Relaxed structures: I4/mmm Pt2Si(101) on I4/mcm Hf2Ge(211)

6 cells of Pt2Si(101) on 2 of Hf2Ge(211), with [1-1-1] along [01-1]; the film is strained by +3.6% and +1.4% in the plane and −2.5% along its normal. The learned potential PET-MAD placed the film on the substrate, for up to three pairs of terminations. DFT then relaxed up to 6 Å on each side of the interface, with the rest of the substrate held and the rest of the film rigid, and the same atoms of each slab alone.

The interface (20 Ge, 40 Hf, 48 Pt and 24 Si atoms), relaxed in r2SCAN+rVV10:
132
Lattice="-1.4598 8.2919 0 -10.683 0 0 0 0 38.4" pbc="T T F"
Ge -6.037 1.463 7.227
Ge -0.696 1.463 7.227
Hf -8.828 5.146 7.721
Hf -3.487 5.146 7.721
Hf -11.607 7.273 7.984
Hf -6.266 7.273 7.984
Hf -8.806 1.94 8.092
Hf -3.464 1.94 8.092
Hf -6.259 3.979 8.413
Hf -0.918 3.979 8.413
Ge -8.896 7.856 8.448
Ge -3.554 7.856 8.448
Ge -10.21 5.925 9.94
Ge -4.869 5.925 9.94
Hf -6.027 1.394 10.147
Hf -0.685 1.394 10.147
Hf -8.824 3.535 10.473
Hf -3.482 3.535 10.473
Hf -7.547 6.423 10.609
Hf -2.205 6.423 10.609
Hf -8.848 0.246 10.908
Hf -3.507 0.246 10.908
Ge -6.154 4.028 11.21
Ge -0.813 4.028 11.21
Ge -7.448 2.13 12.476
Ge -2.107 2.13 12.476
Hf -10.081 5.916 12.72
Hf -4.739 5.916 12.72
Hf -7.531 8.032 13.029
Hf -2.19 8.032 13.029
Hf -10.119 2.624 13.207
Hf -4.777 2.624 13.207
Hf -7.569 4.74 13.516
Hf -2.228 4.74 13.516
Ge -8.742 0.235 13.76
Ge -3.401 0.235 13.76
Ge -11.516 6.639 15.037
Ge -6.17 6.637 15.066
Hf -7.361 2.149 15.289
Hf -2.005 2.1 15.276
Hf -10.128 4.262 15.618
Hf -4.804 4.256 15.637
Hf -8.843 7.146 15.791
Hf -3.51 7.125 15.819
Hf -10.162 1.014 15.93
Hf -4.85 0.951 16.09
Ge -2.089 4.695 16.287
Ge -7.469 4.77 16.375
Ge -3.413 2.778 17.586
Ge -8.8 2.881 17.631
Hf -11.439 6.583 17.824
Hf -6.09 6.68 17.918
Hf -7.475 0.534 18.159
Hf -2.146 0.388 18.346
Hf -0.782 3.322 18.397
Hf -6.067 3.482 18.436
Ge -10.183 0.862 18.503
Hf -3.464 5.404 18.503
Hf -8.816 5.493 18.763
Ge -4.906 0.917 18.898
Pt -3.521 2.677 20.14
Pt -11.308 5.381 20.248
Pt -4.366 6.795 20.542
Pt -8.038 7.837 20.463
Pt -7.515 3.721 20.685
Pt -10.552 1.189 20.768
Si -6.603 5.925 20.767
Si -9.845 3.481 21.04
Si -10.412 7.56 20.999
Si -5.872 2.038 21.147
Si -2.183 0.783 21.158
Si -2.849 4.901 21.181
Pt -5.072 4.31 21.902
Pt -9.026 5.683 21.928
Pt -4.397 0.334 21.987
Pt -8.115 1.4 21.982
Pt -1.411 3.08 21.961
Pt -2.037 7.102 21.98
Pt -6.624 6.172 23.389
Pt -9.699 3.357 23.493
Pt -2.076 0.64 23.552
Pt -5.901 2.03 23.595
Pt -2.85 4.788 23.591
Pt -10.429 7.485 23.55
Si -4.394 0.111 24.332
Si -8.207 1.506 24.337
Si -1.316 2.903 24.339
Si -5.168 4.324 24.31
Si -8.883 5.654 24.317
Si -2.042 7.06 24.345
Pt -10.498 1.03 25.096
Pt -3.62 2.412 25.096
Pt -7.424 3.794 25.096
Pt -11.228 5.176 25.096
Pt -4.349 6.558 25.096
Pt -8.154 7.94 25.096
Pt -8.241 1.373 26.734
Pt -1.362 2.755 26.734
Pt -5.167 4.137 26.734
Pt -8.971 5.519 26.734
Pt -2.092 6.901 26.734
Pt -5.896 8.283 26.734
Si -10.543 0.888 27.495
Si -3.664 2.27 27.495
Si -7.469 3.652 27.495
Si -11.273 5.034 27.495
Si -4.394 6.416 27.495
Si -8.199 7.798 27.495
Pt -2.157 0.403 28.303
Pt -5.961 1.785 28.303
Pt -9.766 3.167 28.303
Pt -2.887 4.549 28.303
Pt -6.691 5.931 28.303
Pt -10.495 7.313 28.303
Pt -10.526 0.86 29.863
Pt -3.647 2.242 29.863
Pt -7.451 3.624 29.863
Pt -11.256 5.006 29.863
Pt -4.377 6.388 29.863
Pt -8.181 7.77 29.863
Si -2.107 0.432 30.803
Si -5.911 1.814 30.803
Si -9.715 3.196 30.803
Si -2.837 4.578 30.803
Si -6.641 5.96 30.803
Si -10.445 7.342 30.803
Pt -8.214 1.337 31.169
Pt -1.336 2.719 31.169
Pt -5.14 4.101 31.169
Pt -8.944 5.483 31.169
Pt -2.066 6.865 31.169
Pt -5.87 8.247 31.169

The strained slab of I4/mmm Pt2Si(101) alone (48 Pt and 24 Si atoms), relaxed in r2SCAN+rVV10:
72
Lattice="-1.4598 8.2919 0 -10.683 0 0 0 0 24" pbc="T T F"
Pt -10.542 1.088 6.743
Pt -3.663 2.47 6.743
Pt -7.468 3.852 6.744
Pt -11.272 5.234 6.743
Pt -4.393 6.616 6.743
Pt -8.197 7.998 6.744
Si -2.163 0.613 7.139
Si -5.967 1.995 7.139
Si -9.771 3.377 7.139
Si -2.893 4.759 7.139
Si -6.697 6.141 7.139
Si -10.501 7.523 7.139
Pt -4.427 0.18 8.057
Pt -8.231 1.562 8.057
Pt -1.352 2.944 8.057
Pt -5.157 4.326 8.057
Pt -8.961 5.708 8.057
Pt -2.082 7.09 8.057
Pt -2.106 0.65 9.616
Pt -5.91 2.032 9.616
Pt -9.714 3.414 9.616
Pt -2.836 4.796 9.616
Pt -6.64 6.178 9.616
Pt -10.444 7.56 9.616
Si -4.398 0.173 10.424
Si -8.203 1.555 10.424
Si -1.324 2.937 10.424
Si -5.128 4.319 10.424
Si -8.932 5.701 10.424
Si -2.054 7.083 10.424
Pt -10.503 1.076 11.183
Pt -3.624 2.458 11.183
Pt -7.429 3.84 11.183
Pt -11.233 5.222 11.183
Pt -4.354 6.604 11.183
Pt -8.159 7.986 11.183
Pt -4.442 0.037 12.822
Pt -8.246 1.419 12.822
Pt -1.367 2.801 12.822
Pt -5.172 4.183 12.822
Pt -8.976 5.565 12.822
Pt -2.097 6.947 12.822
Si -10.548 0.934 13.582
Si -3.669 2.316 13.582
Si -7.474 3.698 13.582
Si -11.278 5.08 13.582
Si -4.399 6.462 13.582
Si -8.204 7.844 13.582
Pt -2.162 0.449 14.391
Pt -5.966 1.831 14.391
Pt -9.771 3.213 14.391
Pt -2.892 4.595 14.391
Pt -6.696 5.977 14.391
Pt -10.5 7.359 14.391
Pt -10.531 0.906 15.95
Pt -3.652 2.288 15.95
Pt -7.456 3.67 15.95
Pt -11.261 5.052 15.95
Pt -4.382 6.434 15.95
Pt -8.186 7.816 15.95
Si -2.111 0.478 16.891
Si -5.916 1.86 16.891
Si -9.72 3.242 16.891
Si -2.841 4.624 16.891
Si -6.646 6.006 16.891
Si -10.45 7.388 16.891
Pt -4.415 0.001 17.257
Pt -8.219 1.383 17.257
Pt -1.341 2.765 17.257
Pt -5.145 4.147 17.257
Pt -8.949 5.529 17.257
Pt -2.07 6.911 17.257
